Relaxed structures from a DFT study of these cases:
- an O vacancy with added 2 H near the interface of amorphous HfO2 on amorphous In3GaZn2O8
- an O vacancy near the interface of amorphous HfO2 on amorphous In3GaZn2O8

They can include metastable forms and reference structures, such as a clean host or a free molecule. Learned potentials proposed many of the starting structures, and made any amorphous part.

A periodic cell (Ga10H2Hf40In30O159Zn20, charge +2), relaxed in r2SCAN:
261
Lattice="11 0 0 0 11 0 0 0 26.6804" pbc="T T T"
In 1.736 9.242 0.303
O 4.373 5.715 0.35
O 5.096 10.969 0.516
Ga 0.844 4.068 0.744
O 3.49 8.24 0.738
O 10.512 5.373 0.917
In 9.634 1.817 0.959
Zn 5.077 1.841 1.081
O 0.412 7.767 1.142
O 7.005 5.267 1.427
Zn 6.912 7.363 1.437
O 7.437 9.647 1.491
O 8.861 7.325 1.597
In 9.633 9.373 1.815
O 0.569 2.603 1.905
O 0.716 10.188 1.939
O 1.942 5.021 2.006
In 4.863 9.485 1.983
In 1.86 0.942 2.051
In 3.663 6.476 2.123
Zn 7.235 0.388 2.326
In 8.881 5.247 2.339
O 3.564 2.147 2.401
Ga 0.74 6.437 2.419
O 9.248 0.392 2.486
O 6.406 2.238 2.527
Zn 5.921 4.093 2.465
O 9.129 3.182 2.759
O 5.393 7.583 2.768
O 3.137 10.39 2.965
Zn 3.022 3.767 3.322
O 2.128 7.307 3.317
O 4.592 4.993 3.486
O 5.796 10.676 3.56
O 10.519 5.88 3.677
Zn 4.287 0.869 3.797
In 1.569 9.216 3.764
O 10.287 9.073 3.911
Zn 7.751 2.411 3.966
In 10.968 3.413 3.966
O 0.695 1.292 4.229
O 7.891 5.62 4.228
In 9.967 0.122 4.523
In 5.769 6.567 4.663
In 9.244 7.361 4.677
O 1.847 3.853 4.844
O 8.021 0.671 4.948
O 7.282 8.073 4.907
In 6.646 9.925 5.344
O 3.513 1.386 5.43
O 9.781 3.662 5.646
O 7.046 3.079 5.661
O 3.861 6.889 5.747
Ga 8.071 4.642 5.838
O 1.872 9.175 5.828
In 1.549 1.383 6.186
In 2.596 5.256 6.207
O 6.294 5.468 6.343
O 4.741 9.714 6.366
O 10.724 0.109 6.513
O 9.879 7.994 6.547
Ga 3.398 8.437 6.607
Ga 4.234 0.438 6.839
Zn 5.467 3.577 6.817
In 7.616 1.431 6.957
Zn 0.302 9.223 6.958
O 7.468 10.36 7.213
O 5.548 1.572 7.396
O 8.784 5.37 7.422
O 0.985 5.581 7.432
O 3.781 4.175 7.476
In 10.529 4.037 7.664
O 2.699 0.415 7.831
O 0.832 2.354 7.929
Ga 9.104 7.12 7.92
O 9.054 2.344 8.093
Zn 6.434 6.052 8.132
O 2.965 8.113 8.428
In 10.332 0.621 8.545
O 7.511 7.598 8.749
O 6.331 4.063 8.766
O 0.514 9.778 8.863
Zn 1.364 6.706 8.964
In 7.013 9.719 9.102
O 10.367 7.054 9.267
Zn 5.369 1.334 9.39
Zn 2.091 2.081 9.375
In 2.612 9.99 9.426
In 4.329 4.468 9.501
O 4.873 10.405 9.596
O 7.234 1.139 9.677
In 7.988 3.357 9.739
O 5.309 6.41 9.74
O 9.065 10.05 9.716
O 9.997 4.288 9.799
O 3.969 2.48 9.911
O 2.659 5.648 10.16
Ga 10.503 8.813 10.247
O 10.424 1.255 10.505
In 3.706 7.41 10.581
O 2.285 0.542 10.745
O 1.292 7.918 10.718
Ga 9.749 5.951 10.775
In 6.949 7.085 11.042
O 6.551 9.114 11.142
In 8.527 0.577 11.21
O 1.605 3.028 11.193
O 7.96 5.287 11.195
O 9.123 7.7 11.312
Ga 5.06 10.162 11.544
In 10.561 3.088 11.596
O 3.457 9.161 11.623
O 8.441 2.692 11.733
Zn 0.727 0.43 11.836
In 3.522 1.976 11.951
In 2.026 4.878 12.038
O 10.815 9.721 12.038
O 3.995 4.088 12.146
O 5.385 0.913 12.231
O 10.855 5.301 12.161
O 5.18 6.824 12.448
In 1.381 8.395 12.755
Zn 8.061 4.223 12.901
O 8.034 10.72 13.003
In 9.107 8.83 13.071
O 10.767 1.542 13.167
Ga 4.952 5.173 13.229
O 2.181 6.489 13.465
O 2.548 1.042 13.585
O 5.14 9.903 13.694
O 6.394 4.201 13.788
O 10.674 7.636 13.883
O 7.592 7.698 13.89
Zn 5.723 8.066 13.881
O 1.167 3.937 13.962
H 9.234 4.294 14.03
Hf 6.329 0.434 14.156
Hf 0.13 5.733 14.31
Zn 3.324 10.42 14.334
Zn 9.738 0.736 14.632
Hf 1.135 2.081 14.691
O 2.226 8.805 14.708
O 4.298 5.33 15.004
O 5.174 1.948 15.07
O 0.433 0 15.439
O 8.06 0.381 15.361
Zn 8.103 6.802 15.441
Hf 3.088 6.994 15.38
O 4.872 7.986 15.648
O 10.329 2.473 15.722
Hf 5.761 3.888 15.737
O 9.744 5.798 15.796
O 1.408 5.986 15.959
O 2.426 2.387 16.229
O 5.881 10.808 16.205
O 3.105 10.735 16.305
O 7.431 2.765 16.386
O 7.046 5.353 16.371
Hf 9.117 3.979 16.468
Hf 1.353 9.764 16.649
Hf 4.311 1.233 16.851
O 7.62 7.932 17.009
Hf 7.675 0.821 17.247
H 10.016 2.006 17.181
Hf 5.764 8.934 17.185
O 4.614 3.429 17.337
O 2.54 7.838 17.341
O 10.778 8.237 17.379
O 0.151 4.221 17.59
O 9.415 10.7 17.717
Hf 2.032 3.343 17.915
Hf 0.829 6.518 17.858
O 9.43 2.101 18.024
O 5.912 1.268 18.313
O 8.657 4.661 18.257
Hf 7.055 6.042 18.344
Hf 9.024 8.778 18.337
O 5.326 7.372 18.427
O 4.483 9.883 18.529
O 7.186 9.988 18.504
O 1.28 10.668 18.476
O 3.355 1.882 18.681
O 2.256 5.174 18.801
O 0.89 2.154 19.093
Hf 10.513 0.5 19.274
O 5.994 4.808 19.326
Hf 3.642 8.142 19.426
Hf 5.232 2.999 19.454
Hf 10.155 3.728 19.452
O 8.347 7.167 19.481
O 10.719 5.874 19.566
O 1.516 7.673 19.727
O 10.044 9.44 19.983
Hf 5.904 10.69 20.046
Hf 2.515 0.672 20.112
O 6.856 2.433 20.455
O 9.831 1.943 20.619
O 4.521 1.031 20.73
O 8.771 4.486 20.747
Hf 1.57 5.748 20.745
O 3.644 6.584 20.729
O 2.713 9.693 20.74
O 5.091 9.029 20.916
O 0.631 0.162 21.025
O 0.525 3.969 21.063
O 4.303 3.684 21.155
Hf 9.308 6.342 21.183
Hf 0.716 9.047 21.234
O 7.365 10.643 21.358
O 2.286 1.905 21.73
O 0.138 6.966 21.908
Hf 7.51 3.457 21.973
Hf 0.286 2.107 22.116
O 8.033 7.612 22.09
Hf 4.441 5.479 22.277
O 6.451 5.182 22.382
O 2.288 5.614 22.611
Hf 3.925 9.11 22.627
Hf 4.157 2.132 22.671
Hf 8.219 9.522 22.674
O 1.984 8.544 22.839
O 10.239 9.382 22.796
O 4.208 0.013 23.118
O 8.898 5.388 23.093
O 6.216 2.324 23.214
O 8.958 2.59 23.22
O 4.846 7.354 23.294
O 4.07 4.021 23.65
O 0.601 0.66 23.731
O 0.474 3.233 23.812
Hf 7.276 6.585 23.826
Hf 1.372 6.863 23.895
O 8.642 10.915 24.24
O 7.291 8.646 24.273
Hf 9.762 4.183 24.53
O 3.224 1.809 24.564
Hf 7.546 1.679 24.662
Hf 10.518 10.227 24.718
O 6.148 0.182 24.922
O 10.945 5.888 24.93
O 3.774 9.174 24.861
O 5.769 5.765 25.002
O 2.825 6.291 25.094
Hf 4.14 0.097 25.278
Hf 1.198 1.867 25.289
O 0.604 8.487 25.259
O 8.052 3.505 25.423
O 8.405 6.267 25.511
Hf 3.885 4.29 25.626
Hf 4.514 7.362 25.624
Hf 7.289 9.889 26.104
O 10.865 0.538 26.216
O 10.606 3.102 26.187
O 9.298 9.14 26.227
O 2.181 3.494 26.287
Zn 6.787 4.655 26.304
O 5.316 3.113 26.354
Hf 10.032 7.097 26.377
O 2.403 0.289 26.52
O 7.952 0.961 26.622
O 6.07 8.267 26.571

A periodic cell (Ga10H2Hf40In30O159Zn20, charge +2), relaxed in r2SCAN:
261
Lattice="11 0 0 0 11 0 0 0 26.6804" pbc="T T T"
In 1.738 9.243 0.302
O 4.374 5.718 0.355
O 5.093 10.971 0.519
Ga 0.842 4.069 0.747
O 3.488 8.24 0.744
O 10.514 5.377 0.919
In 9.628 1.821 0.957
Zn 5.076 1.843 1.082
O 0.415 7.766 1.141
O 7.002 5.271 1.431
Zn 6.913 7.365 1.444
O 7.439 9.644 1.496
O 8.862 7.325 1.598
In 9.634 9.376 1.811
O 0.571 2.604 1.908
O 0.716 10.188 1.937
In 1.862 0.942 2.048
O 1.944 5.021 2.007
In 4.865 9.484 1.983
In 3.664 6.477 2.129
Zn 7.235 0.388 2.321
In 8.882 5.247 2.334
O 3.566 2.147 2.401
Ga 0.742 6.436 2.419
O 9.249 0.394 2.484
O 6.406 2.238 2.525
Zn 5.923 4.094 2.473
O 9.131 3.183 2.751
O 5.393 7.584 2.775
O 3.139 10.391 2.964
Zn 3.025 3.766 3.32
O 2.127 7.305 3.321
O 4.592 4.993 3.491
O 5.799 10.674 3.561
O 10.521 5.875 3.675
Zn 4.291 0.868 3.795
In 1.571 9.217 3.759
O 10.29 9.07 3.905
Zn 7.759 2.409 3.955
In 10.974 3.41 3.959
O 0.704 1.285 4.222
O 7.893 5.62 4.221
In 9.974 0.118 4.516
In 5.775 6.565 4.665
In 9.249 7.359 4.669
O 1.851 3.846 4.843
O 8.027 0.667 4.939
O 7.289 8.07 4.913
In 6.656 9.924 5.343
O 3.524 1.386 5.431
O 7.047 3.078 5.646
O 9.78 3.647 5.634
O 3.868 6.883 5.743
Ga 8.075 4.639 5.827
O 1.885 9.18 5.822
In 1.557 1.373 6.177
In 2.606 5.247 6.204
O 6.303 5.463 6.342
O 4.753 9.712 6.365
O 10.73 0.1 6.505
O 9.895 7.992 6.535
Ga 3.409 8.434 6.597
Ga 4.247 0.436 6.838
Zn 5.477 3.572 6.808
In 7.63 1.435 6.936
Zn 0.316 9.219 6.952
O 7.484 10.364 7.214
O 5.567 1.566 7.391
O 8.8 5.37 7.404
O 0.993 5.572 7.425
O 3.794 4.166 7.472
In 10.535 4.026 7.65
O 2.712 0.41 7.828
O 0.839 2.346 7.914
Ga 9.119 7.117 7.905
O 9.061 2.334 8.083
Zn 6.463 6.041 8.133
O 2.977 8.108 8.418
In 10.328 0.607 8.535
O 7.531 7.594 8.74
O 6.356 4.053 8.759
O 0.519 9.768 8.857
Zn 1.379 6.702 8.951
In 7.029 9.702 9.098
Zn 2.119 2.069 9.34
O 10.379 7.044 9.254
Zn 5.402 1.325 9.381
In 2.625 9.979 9.418
In 4.36 4.458 9.494
O 4.905 10.4 9.588
O 7.261 1.159 9.714
O 5.339 6.405 9.738
O 9.069 10.042 9.724
In 7.999 3.329 9.751
O 10 4.27 9.783
O 3.993 2.466 9.886
O 2.688 5.647 10.134
Ga 10.507 8.802 10.241
O 10.424 1.238 10.491
In 3.73 7.41 10.562
O 2.295 0.535 10.721
Ga 9.756 5.937 10.746
O 1.303 7.909 10.707
O 1.636 3.023 11.149
In 6.96 7.08 11.063
O 6.573 9.111 11.147
In 8.543 0.561 11.242
O 7.969 5.279 11.18
O 9.137 7.682 11.305
Ga 5.083 10.165 11.541
In 10.596 3.067 11.565
O 3.473 9.166 11.595
Zn 0.741 0.398 11.806
O 8.475 2.695 11.77
In 3.546 1.956 11.92
In 2.07 4.863 11.997
O 10.814 9.698 12.037
O 4.045 4.07 12.11
O 10.896 5.294 12.109
O 5.419 0.917 12.231
O 5.127 6.819 12.425
In 1.369 8.376 12.741
Zn 8.086 4.247 12.898
O 8.07 10.695 13.047
O 10.806 1.516 13.124
In 9.099 8.791 13.078
Ga 4.957 5.167 13.217
O 2.135 6.464 13.455
O 2.585 1.02 13.551
O 5.144 9.909 13.671
O 6.445 4.305 13.837
O 7.528 7.637 13.79
Zn 5.655 8.074 13.844
O 1.238 3.931 13.896
O 10.655 7.587 13.88
H 9.322 4.431 13.978
Hf 6.335 0.446 14.187
Hf 0.134 5.678 14.228
Zn 3.333 10.4 14.308
Zn 9.745 0.751 14.618
Hf 1.173 2.073 14.642
O 2.227 8.787 14.677
O 4.225 5.3 14.964
O 5.17 1.959 15.072
O 8.057 0.49 15.385
Zn 7.732 6.731 15.391
Hf 3.047 6.978 15.373
O 0.438 10.993 15.402
O 10.382 2.537 15.554
O 4.85 7.961 15.642
Hf 5.701 3.913 15.756
O 9.589 5.827 15.756
O 1.318 6.007 15.956
O 2.425 2.375 16.215
O 5.842 10.789 16.17
O 3.091 10.726 16.281
O 7.413 2.837 16.369
H 9.875 6.553 16.35
O 6.776 5.461 16.459
Hf 9.197 3.764 16.561
Hf 1.36 9.788 16.63
Hf 4.313 1.22 16.85
O 7.604 7.955 16.983
Hf 5.755 8.948 17.175
Hf 7.742 0.901 17.304
O 2.522 7.845 17.325
O 10.669 8.078 17.342
O 4.577 3.426 17.355
O 0.141 4.203 17.598
O 9.442 10.699 17.682
Hf 2.015 3.324 17.904
Hf 0.903 6.531 17.93
O 9.239 2.174 18.138
O 8.681 4.786 18.207
O 5.912 1.29 18.302
Hf 8.993 8.793 18.345
Hf 7.032 6.045 18.403
O 1.256 10.667 18.447
O 5.319 7.408 18.457
O 4.478 9.914 18.524
O 7.186 10.025 18.495
O 3.331 1.859 18.67
O 2.269 5.137 18.826
O 0.864 2.157 19.087
Hf 10.482 0.573 19.217
O 5.984 4.791 19.375
Hf 5.201 2.992 19.47
Hf 10.097 3.726 19.463
O 8.326 7.214 19.513
Hf 3.666 8.167 19.464
O 10.728 5.88 19.588
O 1.532 7.669 19.726
O 10.051 9.445 19.958
Hf 5.901 10.722 20.041
Hf 2.49 0.67 20.111
O 6.813 2.4 20.483
O 4.498 1.04 20.728
O 9.813 1.956 20.659
O 8.713 4.512 20.723
O 3.641 6.592 20.75
O 2.694 9.706 20.746
Hf 1.561 5.729 20.775
O 5.073 9.051 20.917
O 0.605 0.178 20.994
O 0.5 3.965 21.073
O 4.273 3.69 21.168
Hf 9.304 6.354 21.185
Hf 0.692 9.07 21.225
O 7.348 10.636 21.364
O 2.273 1.904 21.731
O 0.138 6.974 21.915
Hf 7.496 3.446 21.974
Hf 0.275 2.104 22.118
O 8.031 7.615 22.109
Hf 4.438 5.482 22.292
O 6.444 5.177 22.398
O 2.28 5.611 22.632
Hf 3.91 9.119 22.639
Hf 4.14 2.136 22.676
Hf 8.204 9.527 22.687
O 1.971 8.559 22.841
O 10.227 9.394 22.79
O 4.2 0.02 23.123
O 8.902 5.385 23.085
O 6.2 2.331 23.228
O 8.932 2.595 23.237
O 4.835 7.364 23.3
O 0.597 0.656 23.732
O 4.061 4.025 23.662
O 0.456 3.231 23.82
Hf 7.28 6.581 23.831
Hf 1.367 6.877 23.901
O 8.631 10.919 24.25
O 7.283 8.643 24.286
Hf 9.751 4.191 24.54
O 3.212 1.811 24.567
Hf 7.532 1.687 24.674
Hf 10.51 10.232 24.719
O 6.141 0.18 24.925
O 10.944 5.893 24.932
O 3.763 9.181 24.869
O 5.766 5.773 25.006
O 2.818 6.302 25.106
Hf 4.133 0.104 25.283
Hf 1.187 1.872 25.289
O 0.598 8.493 25.262
O 8.048 3.506 25.445
O 8.412 6.254 25.51
Hf 3.877 4.296 25.634
Hf 4.512 7.368 25.627
Hf 7.283 9.891 26.109
O 10.856 0.542 26.216
O 10.601 3.106 26.194
O 9.293 9.139 26.229
O 2.176 3.494 26.29
Zn 6.775 4.657 26.311
O 5.311 3.112 26.351
Hf 10.033 7.1 26.379
O 2.397 0.293 26.525
O 7.941 0.961 26.632
O 6.062 8.272 26.584

A periodic cell (Ga10H2Hf40In30O159Zn20, charge +2), relaxed in r2SCAN:
261
Lattice="11 0 0 0 11 0 0 0 26.6804" pbc="T T T"
O 4.37 5.717 0.348
In 1.738 9.245 0.299
O 5.091 10.972 0.52
O 3.489 8.241 0.742
Ga 0.847 4.07 0.75
O 10.518 5.377 0.92
In 9.633 1.821 0.962
Zn 5.078 1.846 1.076
O 0.417 7.768 1.141
O 7.003 5.277 1.44
Zn 6.918 7.375 1.445
O 7.439 9.637 1.494
O 8.867 7.325 1.605
In 9.638 9.373 1.815
O 0.578 2.604 1.914
O 0.722 10.187 1.941
In 1.867 0.941 2.049
O 1.948 5.023 2.008
In 4.867 9.485 1.983
In 3.67 6.477 2.126
Zn 7.237 0.389 2.304
In 8.886 5.245 2.338
O 3.57 2.147 2.4
Ga 0.745 6.438 2.419
O 9.252 0.39 2.488
O 6.406 2.236 2.531
Zn 5.928 4.091 2.471
O 9.134 3.18 2.759
O 5.396 7.585 2.776
O 3.145 10.392 2.968
Zn 3.028 3.768 3.314
O 2.133 7.305 3.32
O 4.598 4.992 3.49
O 5.807 10.676 3.558
O 10.528 5.873 3.678
Zn 4.3 0.872 3.792
In 1.579 9.216 3.762
O 10.299 9.067 3.913
Zn 7.76 2.399 3.961
In 10.98 3.406 3.964
O 0.708 1.282 4.232
O 7.904 5.611 4.231
In 9.98 0.114 4.52
In 5.785 6.557 4.663
In 9.258 7.354 4.676
O 1.859 3.843 4.841
O 8.035 0.662 4.947
O 7.297 8.063 4.907
In 6.662 9.917 5.336
O 3.528 1.375 5.432
O 9.795 3.644 5.645
O 7.061 3.067 5.661
O 3.877 6.873 5.744
Ga 8.088 4.63 5.837
O 1.895 9.171 5.827
In 1.566 1.358 6.187
In 2.617 5.238 6.202
O 6.313 5.457 6.345
O 4.761 9.698 6.365
O 10.742 0.086 6.513
O 9.904 7.974 6.549
Ga 3.417 8.421 6.602
Ga 4.255 0.422 6.832
Zn 5.488 3.561 6.812
In 7.638 1.417 6.95
Zn 0.328 9.203 6.96
O 7.491 10.343 7.209
O 5.571 1.552 7.393
O 8.806 5.35 7.424
O 1.009 5.553 7.434
O 3.803 4.156 7.473
In 10.55 4.012 7.66
O 2.73 0.397 7.841
O 0.854 2.329 7.931
Ga 9.136 7.095 7.922
O 9.074 2.322 8.092
Zn 6.462 6.034 8.133
O 2.989 8.086 8.422
In 10.348 0.594 8.54
O 6.358 4.045 8.767
O 7.542 7.575 8.754
O 0.548 9.756 8.866
Zn 1.403 6.678 8.961
In 7.043 9.692 9.097
O 10.404 7.025 9.266
Zn 5.399 1.298 9.38
Zn 2.126 2.053 9.365
In 2.658 9.959 9.428
In 4.358 4.45 9.493
O 4.922 10.369 9.611
O 7.264 1.114 9.682
In 8.008 3.324 9.746
O 5.336 6.398 9.742
O 9.095 10.021 9.715
O 10.018 4.256 9.797
O 4.007 2.458 9.898
O 2.689 5.615 10.169
Ga 10.537 8.783 10.239
O 10.435 1.227 10.497
In 3.727 7.382 10.599
O 2.325 0.517 10.739
O 1.336 7.892 10.718
Ga 9.776 5.914 10.771
In 6.975 7.064 11.042
In 8.538 0.534 11.218
O 1.64 2.988 11.2
O 7.983 5.258 11.203
O 6.637 9.116 11.171
O 9.153 7.66 11.299
In 10.588 3.059 11.589
O 3.503 9.144 11.624
Ga 5.119 10.133 11.572
O 8.465 2.654 11.74
Zn 0.741 0.382 11.776
In 3.587 1.944 11.929
In 2.055 4.836 12.048
O 10.842 9.678 12.037
O 5.456 0.899 12.239
O 4.03 4.058 12.158
O 10.89 5.266 12.153
O 5.199 6.813 12.444
In 1.393 8.346 12.758
Zn 8.095 4.19 12.913
O 10.812 1.502 13.14
In 9.127 8.755 13.064
O 8.181 10.713 13.08
Ga 4.982 5.161 13.227
O 2.187 6.442 13.476
O 2.657 0.99 13.576
O 5.208 9.885 13.677
O 6.434 4.221 13.815
O 7.607 7.649 13.895
O 10.688 7.576 13.885
Zn 5.743 8.037 13.903
O 1.158 3.864 13.975
H 9.314 4.215 14.001
Hf 6.345 0.462 14.217
Hf 0.132 5.667 14.318
Zn 3.401 10.34 14.355
Zn 9.699 0.566 14.456
Hf 1.23 1.964 14.611
O 2.233 8.781 14.69
O 4.302 5.335 14.991
O 5.178 1.967 15.079
O 8.061 0.5 15.401
Hf 3.079 6.981 15.389
O 0.423 10.995 15.391
Zn 8.104 6.783 15.472
O 10.346 2.391 15.725
O 4.859 7.992 15.656
Hf 5.753 3.92 15.758
O 9.725 5.735 15.789
O 1.404 5.954 15.977
O 2.389 2.368 16.227
O 5.826 10.798 16.169
O 3.077 10.74 16.291
O 7.418 2.826 16.401
O 6.99 5.402 16.414
H 10.438 1.835 16.515
Hf 9.113 3.958 16.582
Hf 1.335 9.766 16.662
Hf 4.306 1.234 16.854
O 7.615 7.965 17.006
Hf 5.769 8.97 17.178
Hf 7.753 0.93 17.324
O 4.581 3.434 17.33
O 2.511 7.859 17.331
O 10.761 8.237 17.365
O 0.102 4.172 17.597
O 9.466 10.712 17.675
Hf 2.002 3.344 17.906
Hf 0.809 6.532 17.867
O 9.25 2.135 18.193
O 5.908 1.295 18.306
O 8.64 4.736 18.289
Hf 9.017 8.816 18.335
Hf 7.017 6.088 18.37
O 5.312 7.407 18.43
O 4.481 9.915 18.521
O 7.204 10.041 18.499
O 1.261 10.681 18.46
O 3.331 1.891 18.677
O 2.228 5.173 18.79
O 0.861 2.153 19.09
Hf 10.471 0.56 19.263
O 5.968 4.82 19.326
Hf 3.629 8.165 19.428
Hf 5.209 3.011 19.457
Hf 10.1 3.696 19.482
O 8.332 7.208 19.492
O 10.703 5.876 19.564
O 1.498 7.681 19.715
O 10.024 9.469 19.981
Hf 5.898 10.715 20.044
Hf 2.496 0.673 20.104
O 6.817 2.44 20.483
O 4.504 1.04 20.725
O 9.825 1.946 20.703
Hf 1.548 5.749 20.74
O 3.63 6.597 20.718
O 2.699 9.699 20.73
O 8.743 4.496 20.765
O 5.075 9.047 20.907
O 0.625 0.174 21.012
O 0.518 3.969 21.063
O 4.279 3.697 21.155
Hf 9.294 6.355 21.178
Hf 0.694 9.066 21.225
O 7.344 10.652 21.371
O 2.286 1.909 21.726
O 0.121 6.976 21.903
Hf 7.491 3.46 21.994
Hf 0.301 2.112 22.132
O 8.026 7.623 22.1
Hf 4.424 5.491 22.27
O 6.436 5.19 22.388
O 2.275 5.626 22.605
Hf 3.912 9.12 22.623
Hf 4.148 2.14 22.671
Hf 8.207 9.535 22.683
O 1.97 8.558 22.831
O 10.228 9.398 22.797
O 4.201 0.02 23.118
O 8.888 5.394 23.102
O 6.197 2.337 23.24
O 8.922 2.606 23.265
O 4.83 7.365 23.29
O 4.055 4.035 23.647
O 0.606 0.661 23.741
O 0.459 3.239 23.828
Hf 7.274 6.589 23.829
Hf 1.365 6.875 23.891
O 7.285 8.649 24.281
O 8.63 10.923 24.257
Hf 9.745 4.193 24.549
O 3.22 1.818 24.565
Hf 7.53 1.695 24.689
Hf 10.511 10.235 24.721
O 6.142 0.181 24.928
O 10.941 5.898 24.93
O 3.761 9.181 24.864
O 5.764 5.775 25.002
O 2.817 6.3 25.092
Hf 4.135 0.103 25.277
Hf 1.192 1.873 25.299
O 0.601 8.496 25.259
O 8.054 3.507 25.476
O 8.404 6.264 25.519
Hf 3.882 4.293 25.622
Hf 4.507 7.369 25.622
Hf 7.285 9.888 26.105
O 10.858 0.543 26.223
O 10.608 3.106 26.201
O 9.296 9.14 26.231
O 5.318 3.114 26.345
O 2.183 3.496 26.293
Zn 6.777 4.675 26.314
Hf 10.033 7.101 26.379
O 2.399 0.297 26.523
O 7.939 0.957 26.646
O 6.063 8.27 26.577
